Relaxed point defects in YRh (Pm-3m)

Each is one defect in a periodic cell, named by the atoms that it adds and removes. Nearby atoms may have rearranged, and its site needn't be the most stable one. Unless it was free, the lattice is the bulk crystal's, which may come from another functional.

Ge in place of one Y atom (GeRh27Y26), relaxed in r2SCAN:
54
Lattice="10.2484 0 0 0 10.2484 0 0 0 10.2484" pbc="T T T"
Ge 0 0 0
Y 3.349 0 0
Y 6.899 0 0
Y 0 3.349 0
Y 3.413 3.413 0
Y 6.836 3.413 0
Y 3.413 6.836 0
Y 6.836 6.836 0
Y 0 6.899 0
Rh 1.633 1.633 1.633
Rh 8.616 1.633 1.633
Rh 1.633 8.616 1.633
Rh 8.616 8.616 1.633
Rh 5.124 1.697 1.697
Rh 1.697 5.124 1.697
Rh 5.124 5.124 1.701
Rh 8.552 5.124 1.697
Rh 5.124 8.552 1.697
Y 0 0 3.349
Y 3.413 0 3.413
Y 6.836 0 3.413
Y 0 3.413 3.413
Y 3.414 3.414 3.414
Y 6.834 3.414 3.414
Y 0 6.836 3.413
Y 3.414 6.834 3.414
Y 6.834 6.834 3.414
Rh 1.697 1.697 5.124
Rh 5.124 1.701 5.124
Rh 8.552 1.697 5.124
Rh 1.701 5.124 5.124
Rh 5.124 5.124 5.124
Rh 8.547 5.124 5.124
Rh 5.124 8.547 5.124
Rh 1.697 8.552 5.124
Rh 8.552 8.552 5.124
Y 3.413 0 6.836
Y 6.836 0 6.836
Y 0 3.413 6.836
Y 3.414 3.414 6.834
Y 6.834 3.414 6.834
Y 0 6.836 6.836
Y 3.414 6.834 6.834
Y 6.834 6.834 6.834
Y 0 0 6.899
Rh 5.124 5.124 8.547
Rh 1.633 1.633 8.616
Rh 8.616 1.633 8.616
Rh 5.124 1.697 8.552
Rh 1.697 5.124 8.552
Rh 8.552 5.124 8.552
Rh 1.633 8.616 8.616
Rh 5.124 8.552 8.552
Rh 8.616 8.616 8.616

Ge in place of one Rh atom (GeRh26Y27), relaxed in r2SCAN:
54
Lattice="10.2484 0 0 0 10.2484 0 0 0 10.2484" pbc="T T T"
Y 6.837 0.003 0.002
Y 6.837 3.418 0.002
Y 0.005 6.835 0.002
Y 3.42 6.835 0.002
Y 6.837 6.835 0.003
Ge 1.713 1.711 1.71
Rh 5.125 1.711 1.71
Rh 8.549 1.711 1.71
Rh 1.713 5.123 1.71
Rh 5.133 5.131 1.71
Rh 8.54 5.131 1.71
Rh 1.713 8.547 1.71
Rh 5.133 8.538 1.71
Rh 8.54 8.538 1.71
Y 6.837 0.003 3.417
Y 3.449 3.448 3.447
Y 6.837 3.418 3.417
Y 10.224 3.447 3.447
Y 0.005 6.835 3.417
Y 3.42 6.835 3.417
Y 6.837 6.835 3.417
Y 3.449 10.222 3.447
Y 10.225 10.222 3.447
Rh 1.713 1.711 5.122
Rh 5.133 1.711 5.13
Rh 8.54 1.711 5.13
Rh 1.713 5.131 5.13
Rh 5.135 5.133 5.132
Rh 8.539 5.133 5.132
Rh 1.713 8.539 5.13
Rh 5.135 8.537 5.132
Rh 8.539 8.537 5.132
Y 0.005 0.003 6.834
Y 3.42 0.003 6.834
Y 6.837 0.004 6.834
Y 0.005 3.418 6.834
Y 3.42 3.418 6.834
Y 6.837 3.417 6.834
Y 0.006 6.835 6.834
Y 3.419 6.835 6.834
Y 6.837 6.835 6.834
Rh 1.713 1.711 8.546
Rh 5.133 1.711 8.538
Rh 8.54 1.711 8.538
Rh 1.713 5.131 8.538
Rh 5.135 5.133 8.536
Rh 8.539 5.133 8.536
Rh 1.713 8.539 8.538
Rh 5.135 8.537 8.536
Rh 8.539 8.537 8.536
Y 3.449 3.447 10.221
Y 10.224 3.447 10.221
Y 3.449 10.222 10.221
Y 10.224 10.222 10.221

One Y vacancy (Rh27Y26), relaxed in r2SCAN:
53
Lattice="10.2484 0 0 0 10.2484 0 0 0 10.2484" pbc="T T T"
Y 3.241 0.003 0.001
Y 7.017 0.003 0.002
Y 0.006 3.239 0.001
Y 3.421 3.419 0.002
Y 6.838 3.419 0.002
Y 3.421 6.835 0.002
Y 6.838 6.835 0.002
Y 0.006 7.015 0.002
Rh 5.129 1.683 1.682
Rh 1.685 5.127 1.682
Rh 5.129 5.127 1.707
Rh 8.573 5.127 1.682
Rh 5.129 8.571 1.682
Rh 1.774 1.772 1.772
Rh 8.483 1.772 1.772
Rh 1.774 8.481 1.772
Rh 8.483 8.481 1.772
Y 0.002 0.001 3.24
Y 3.419 0.003 3.417
Y 6.835 0.003 3.418
Y 0.005 3.418 3.417
Y 3.419 3.417 3.416
Y 6.838 3.417 3.416
Y 0.005 6.834 3.418
Y 3.42 6.836 3.416
Y 6.839 6.837 3.417
Rh 1.685 1.682 5.124
Rh 5.129 1.707 5.126
Rh 8.573 1.683 5.126
Rh 1.71 5.127 5.126
Rh 5.129 5.127 5.126
Rh 8.549 5.127 5.126
Rh 5.129 8.547 5.126
Rh 1.685 8.571 5.125
Rh 8.572 8.57 5.127
Y 3.421 0.003 6.834
Y 6.837 0.003 6.834
Y 0.005 3.419 6.834
Y 3.42 3.417 6.835
Y 6.839 3.418 6.835
Y 0.005 6.835 6.834
Y 3.42 6.837 6.835
Y 6.839 6.837 6.836
Y 0.005 0.003 7.015
Rh 1.775 1.773 8.481
Rh 8.483 1.773 8.48
Rh 5.128 5.126 8.545
Rh 1.775 8.481 8.481
Rh 8.483 8.481 8.48
Rh 5.129 1.683 8.569
Rh 1.686 5.127 8.57
Rh 8.573 5.127 8.569
Rh 5.129 8.571 8.569

One Rh vacancy (Rh26Y27), relaxed in r2SCAN:
53
Lattice="10.2484 0 0 0 10.2484 0 0 0 10.2484" pbc="T T T"
Y 0.004 0.004 0.004
Y 3.412 0.004 0.004
Y 6.832 0 0
Y 0.004 3.412 0.004
Y 3.412 3.412 0.004
Y 6.832 3.416 0
Y 0 6.832 0
Y 3.416 6.832 0
Y 6.832 6.832 0.001
Rh 5.124 1.708 1.708
Rh 8.541 1.708 1.708
Rh 1.708 5.124 1.708
Rh 5.12 5.12 1.708
Rh 8.545 5.12 1.708
Rh 1.708 8.541 1.708
Rh 5.12 8.545 1.708
Rh 8.545 8.545 1.708
Y 0.004 0.004 3.412
Y 3.412 0.004 3.412
Y 6.832 0 3.416
Y 0.004 3.412 3.412
Y 3.412 3.412 3.412
Y 6.832 3.416 3.416
Y 0 6.832 3.416
Y 3.416 6.832 3.416
Y 6.832 6.832 3.415
Rh 1.708 1.708 5.124
Rh 5.12 1.708 5.12
Rh 8.545 1.708 5.12
Rh 1.708 5.12 5.12
Rh 5.114 5.114 5.114
Rh 8.55 5.114 5.114
Rh 1.708 8.545 5.12
Rh 5.114 8.55 5.114
Rh 8.55 8.55 5.114
Y 0 0 6.832
Y 3.416 0 6.832
Y 6.832 0.001 6.832
Y 0 3.416 6.832
Y 3.416 3.416 6.832
Y 6.832 3.415 6.832
Y 0.001 6.832 6.832
Y 3.415 6.832 6.832
Y 6.832 6.832 6.832
Rh 1.708 1.708 8.541
Rh 5.12 1.708 8.545
Rh 8.545 1.708 8.545
Rh 1.708 5.12 8.545
Rh 1.708 8.545 8.545
Rh 5.114 5.114 8.55
Rh 8.55 5.114 8.55
Rh 5.114 8.55 8.55
Rh 8.55 8.55 8.55
